Relaxed structures from a DFT study of Al(CH3CH(CH2)CH3)3 adsorbed on Al-terminated θ-CuAl2(001) precovered with 2.7 CH3CH(CH2)CH3 per nm²

They can include metastable forms and reference structures, such as a clean host or a free molecule. Learned potentials proposed many of the starting structures, and made any amorphous part.

A slab (Al81C32Cu30H72), relaxed in rev-vdW-DF2 with the first 60 atoms held:
215
Lattice="13.5152 0 0 0 13.5152 0 0 0 30" pbc="T T F"
Al 2.275 0.068 6
Al 5.474 0.428 6
Al 13.447 2.275 6
Al 3.131 2.635 6
Al 7.681 2.771 6
Al 10.88 3.131 6
Al 5.338 4.978 6
Al 8.537 5.338 6
Al 13.087 5.474 6
Al 2.771 5.834 6
Al 10.744 7.681 6
Al 0.428 8.041 6
Al 4.978 8.177 6
Al 8.177 8.537 6
Al 2.635 10.384 6
Al 5.834 10.744 6
Al 10.384 10.88 6
Al 0.068 11.24 6
Al 8.041 13.087 6
Al 11.24 13.447 6
Cu 0 0 7.218
Cu 9.461 1.352 7.218
Cu 5.406 2.703 7.218
Cu 1.352 4.055 7.218
Cu 10.812 5.406 7.218
Cu 6.758 6.758 7.218
Cu 2.703 8.109 7.218
Cu 12.164 9.461 7.218
Cu 8.109 10.812 7.218
Cu 4.055 12.164 7.218
Al 3.987 0.924 8.435
Al 7.186 1.284 8.435
Al 11.736 1.42 8.435
Al 1.42 1.779 8.435
Al 9.393 3.627 8.435
Al 12.592 3.987 8.435
Al 3.627 4.122 8.435
Al 6.826 4.482 8.435
Al 1.284 6.33 8.435
Al 4.482 6.69 8.435
Al 9.033 6.826 8.435
Al 12.232 7.186 8.435
Al 6.69 9.033 8.435
Al 9.888 9.393 8.435
Al 0.924 9.529 8.435
Al 4.122 9.888 8.435
Al 12.096 11.736 8.435
Al 1.779 12.096 8.435
Al 6.33 12.232 8.435
Al 9.529 12.592 8.435
Cu 0 0 9.653
Cu 9.461 1.352 9.653
Cu 5.406 2.703 9.653
Cu 1.352 4.055 9.653
Cu 10.812 5.406 9.653
Cu 6.758 6.758 9.653
Cu 2.703 8.109 9.653
Cu 12.164 9.461 9.653
Cu 8.109 10.812 9.653
Cu 4.055 12.164 9.653
Al 8.207 8.554 10.75
Al 5.508 0.437 10.757
Al 13.421 2.301 10.788
Al 3.124 2.615 10.835
Al 10.898 3.143 10.789
Al 5.311 5.009 10.771
Al 8.532 5.319 10.847
Al 2.786 5.849 10.776
Al 10.733 7.71 10.771
Al 0.43 8.026 10.849
Al 2.628 10.405 10.797
Al 5.835 10.722 10.843
Al 0.102 11.248 10.771
Al 8.029 13.113 10.772
Al 11.238 13.438 10.836
Al 2.269 0.025 10.883
Al 7.665 2.736 10.898
Al 13.07 5.439 10.903
Al 4.969 8.14 10.898
Al 10.38 10.851 10.885
Cu 0.026 0.019 12.144
Cu 5.411 2.724 12.132
Cu 1.331 4.063 12.147
Cu 6.759 6.774 12.132
Cu 12.15 9.478 12.144
Cu 8.132 10.839 12.144
Cu 4.061 12.163 12.129
Cu 9.425 1.368 12.16
Cu 10.817 5.436 12.154
Cu 2.727 8.122 12.158
Al 3.994 0.943 13.032
Al 11.804 1.673 13.004
Al 1.489 1.798 13.044
Al 3.703 4.42 12.979
Al 9.13 7.178 12.96
Al 1.007 9.813 12.999
Al 6.427 12.537 12.972
Al 9.593 12.622 13.049
Al 9.375 3.67 13.067
Al 6.846 4.516 13.055
Al 1.287 6.356 13.081
Al 12.29 7.219 13.067
Al 6.724 9.062 13.07
Al 4.197 9.907 13.081
Al 12.11 11.777 13.052
Al 7.215 1.576 13.607
Al 12.656 4.237 13.565
Al 4.594 6.977 13.581
Al 9.98 9.759 13.614
Al 1.888 12.378 13.561
H 4.595 2.294 15.328
H 0.726 2.253 15.437
H 8.391 5.647 15.518
H 2.16 7.728 15.478
C 2.251 12.531 15.543
C 7.43 1.896 15.607
C 12.67 4.554 15.564
C 4.907 7.136 15.573
C 10.306 9.803 15.618
H 7.515 10.496 15.559
H 13.013 12.2 15.626
H 3.323 12.264 15.621
H 9.095 12.448 15.602
H 7.81 2.927 15.723
H 12.401 5.615 15.724
H 5.988 7.343 15.685
H 11.354 10.133 15.738
H 5.455 13.369 15.718
H 1.303 4.68 15.822
H 2.174 0.067 15.882
H 8.273 1.234 15.886
H 9.992 6.363 15.862
H 10.304 8.727 15.875
H 11.827 3.961 15.975
H 4.759 6.112 15.975
H 4.168 9.13 15.969
H 1.397 10.609 16.043
H 5.353 3.639 16.204
C 5.063 2.578 16.288
C 0.436 4.228 16.35
C 9.008 6.122 16.301
C 0.673 2.721 16.439
C 4.096 8.119 16.427
C 2.619 7.725 16.483
C 7.941 10.151 16.52
C 1.433 11.631 16.477
C 9.554 12.069 16.537
H 10.607 12.39 16.545
C 6.264 1.679 16.582
H 8.516 7.067 16.585
H 7.81 9.059 16.573
C 9.415 10.55 16.626
C 13.512 12.135 16.612
C 5.841 0.214 16.688
H 2.514 6.709 16.899
H 13.359 2.23 16.975
H 1.613 2.484 16.964
H 6.69 13.086 16.965
H 13.498 13.148 17.048
H 4.29 2.491 17.068
H 2.037 8.412 17.117
H 9.653 4.281 17.181
H 7.074 4.595 17.277
H 7.34 10.602 17.326
H 12.906 11.477 17.254
H 5.041 0.075 17.432
H 9.039 12.569 17.372
C 9.143 5.206 17.52
H 6.632 1.965 17.603
H 9.76 10.258 17.64
H 0.243 5.915 17.732
C 0.391 4.824 17.763
C 4.667 8.21 17.849
H 5.722 8.523 17.836
H 3.119 11.137 17.777
C 2.092 11.525 17.858
H 11.463 0.8 18.038
H 9.078 1.563 17.99
C 7.77 4.835 18.107
H 11.023 6.122 18.17
H 13.071 4.386 18.336
H 1.324 4.622 18.315
H 4.615 7.224 18.34
H 2.145 12.519 18.335
H 4.102 8.926 18.466
H 1.525 10.859 18.529
H 7.324 5.727 18.59
C 10.028 5.879 18.573
H 4.91 4.299 18.8
H 10.87 3.07 18.851
H 9.56 6.819 18.913
C 11.507 1.046 19.111
C 9.097 1.849 19.059
H 4.95 1.703 19.204
Al 7.736 3.272 19.329
H 12.552 1.298 19.361
C 10.549 2.194 19.446
H 10.172 5.241 19.46
H 8.79 0.942 19.617
H 11.234 0.137 19.672
C 4.527 4.413 19.829
H 3.427 4.45 19.771
H 3.407 1.906 20.069
C 4.503 1.918 20.189
H 4.879 5.385 20.207
C 4.995 3.263 20.725
H 4.78 1.093 20.863
C 10.656 2.568 20.926
C 6.526 3.258 20.907
H 11.69 2.82 21.21
H 10.024 3.437 21.179
H 6.817 4.171 21.468
H 10.327 1.728 21.561
H 6.812 2.412 21.559
H 4.524 3.411 21.717

A slab (Al80C20Cu30H45), relaxed in rev-vdW-DF2 with the first 60 atoms held:
175
Lattice="13.5152 0 0 0 13.5152 0 0 0 30" pbc="T T F"
Al 2.275 0.068 6
Al 5.474 0.428 6
Al 13.447 2.275 6
Al 3.131 2.635 6
Al 7.681 2.771 6
Al 10.88 3.131 6
Al 5.338 4.978 6
Al 8.537 5.338 6
Al 13.087 5.474 6
Al 2.771 5.834 6
Al 10.744 7.681 6
Al 0.428 8.041 6
Al 4.978 8.177 6
Al 8.177 8.537 6
Al 2.635 10.384 6
Al 5.834 10.744 6
Al 10.384 10.88 6
Al 0.068 11.24 6
Al 8.041 13.087 6
Al 11.24 13.447 6
Cu 0 0 7.218
Cu 9.461 1.352 7.218
Cu 5.406 2.703 7.218
Cu 1.352 4.055 7.218
Cu 10.812 5.406 7.218
Cu 6.758 6.758 7.218
Cu 2.703 8.109 7.218
Cu 12.164 9.461 7.218
Cu 8.109 10.812 7.218
Cu 4.055 12.164 7.218
Al 3.987 0.924 8.435
Al 7.186 1.284 8.435
Al 11.736 1.419 8.435
Al 1.419 1.779 8.435
Al 9.393 3.627 8.435
Al 12.591 3.987 8.435
Al 3.627 4.122 8.435
Al 6.826 4.482 8.435
Al 1.284 6.33 8.435
Al 4.482 6.69 8.435
Al 9.033 6.826 8.435
Al 12.232 7.186 8.435
Al 6.69 9.033 8.435
Al 9.889 9.393 8.435
Al 0.924 9.529 8.435
Al 4.122 9.889 8.435
Al 12.096 11.736 8.435
Al 1.779 12.096 8.435
Al 6.33 12.232 8.435
Al 9.529 12.591 8.435
Cu 0 0 9.653
Cu 9.461 1.352 9.653
Cu 5.406 2.703 9.653
Cu 1.352 4.055 9.653
Cu 10.812 5.406 9.653
Cu 6.758 6.758 9.653
Cu 2.703 8.109 9.653
Cu 12.164 9.461 9.653
Cu 8.109 10.812 9.653
Cu 4.055 12.164 9.653
Al 13.095 5.561 10.724
Al 2.279 0.053 10.82
Al 3.13 2.582 10.774
Al 7.686 2.788 10.781
Al 10.918 3.096 10.827
Al 5.301 4.975 10.804
Al 8.523 5.322 10.794
Al 2.755 5.837 10.846
Al 4.956 8.186 10.822
Al 8.23 8.523 10.791
Al 2.583 10.383 10.777
Al 5.817 10.719 10.788
Al 10.409 10.947 10.788
Al 0.05 11.228 10.842
Al 5.462 0.423 10.859
Al 13.441 2.247 10.867
Al 10.806 7.679 10.893
Al 0.426 8.114 10.884
Al 8.068 13.083 10.865
Al 11.252 13.478 10.859
Cu 9.5 1.321 12.141
Cu 5.392 2.669 12.124
Cu 1.362 4.039 12.116
Cu 10.792 5.421 12.119
Cu 6.72 6.769 12.119
Cu 8.127 10.832 12.122
Cu 4.039 12.191 12.133
Cu 2.64 8.095 12.154
Cu 12.201 9.434 12.206
Cu 0.015 13.509 12.15
Al 12.576 3.948 12.944
Al 7.197 1.246 13.02
Al 1.687 1.683 13.01
Al 9.296 3.63 13.03
Al 0.952 6.369 12.982
Al 8.989 6.888 13.043
Al 6.601 9.076 13.049
Al 9.87 9.38 13.032
Al 11.907 11.777 13.044
Al 1.723 11.858 13.005
Al 6.333 12.253 13.034
Al 3.629 4.092 13.096
Al 6.822 4.48 13.084
Al 4.425 6.606 13.079
Al 4.081 9.88 13.08
Al 11.688 1.162 13.415
Al 4.26 0.837 13.549
Al 9.297 12.63 13.532
Al 11.886 7.197 13.594
Al 0.857 9.308 13.584
H 10.754 4.618 15.23
C 11.496 1.642 15.369
H 9.092 10.015 15.396
H 4.362 11.659 15.375
H 0.676 0.969 15.52
H 10.403 1.618 15.531
H 11.78 2.705 15.465
C 8.988 12.811 15.525
C 4.516 0.931 15.55
H 9.379 6.684 15.59
C 11.47 7.268 15.578
C 1.006 9.006 15.582
H 8.556 0.303 15.68
H 0.569 11.787 15.695
H 5.588 0.867 15.819
H 4.208 1.971 15.781
H 0.859 7.926 15.758
H 11.362 8.344 15.799
H 2.074 9.2 15.812
H 7.197 11.615 15.753
H 9.997 12.845 15.975
H 2.681 13.399 16.003
H 12.4 6.951 16.087
C 10.553 5.006 16.241
C 10.296 6.508 16.206
H 12.603 9.831 16.171
C 8.153 11.781 16.292
H 12.131 13.291 16.259
C 8.867 10.435 16.394
C 4.313 12.066 16.4
C 3.705 13.468 16.416
C 12.224 0.859 16.466
C 0.195 1.213 16.484
C 0.127 9.817 16.551
H 0.329 2.295 16.66
H 9.701 4.446 16.657
C 0.586 11.267 16.668
H 5.335 12.088 16.804
H 11.44 4.786 16.861
H 8.256 9.691 16.929
H 9.826 10.544 16.931
H 3.73 11.36 17.011
H 1.617 11.315 17.053
H 0.734 0.671 17.273
H 13.457 11.829 17.361
C 9.991 7.016 17.621
H 9.804 8.098 17.63
C 7.822 12.293 17.701
H 7.284 13.253 17.661
C 11.602 1.132 17.842
C 3.592 0.457 17.861
H 10.534 0.867 17.857
H 3.127 1.453 17.9
H 13.254 8.139 17.904
C 0.103 9.175 17.945
H 9.112 6.508 18.048
H 11.686 2.202 18.095
H 4.592 0.534 18.318
H 10.85 6.82 18.284
H 7.203 11.575 18.262
H 8.752 12.454 18.271
H 1.119 9.16 18.373
H 2.99 13.288 18.482
H 12.111 0.557 18.633
H 12.969 9.739 18.634
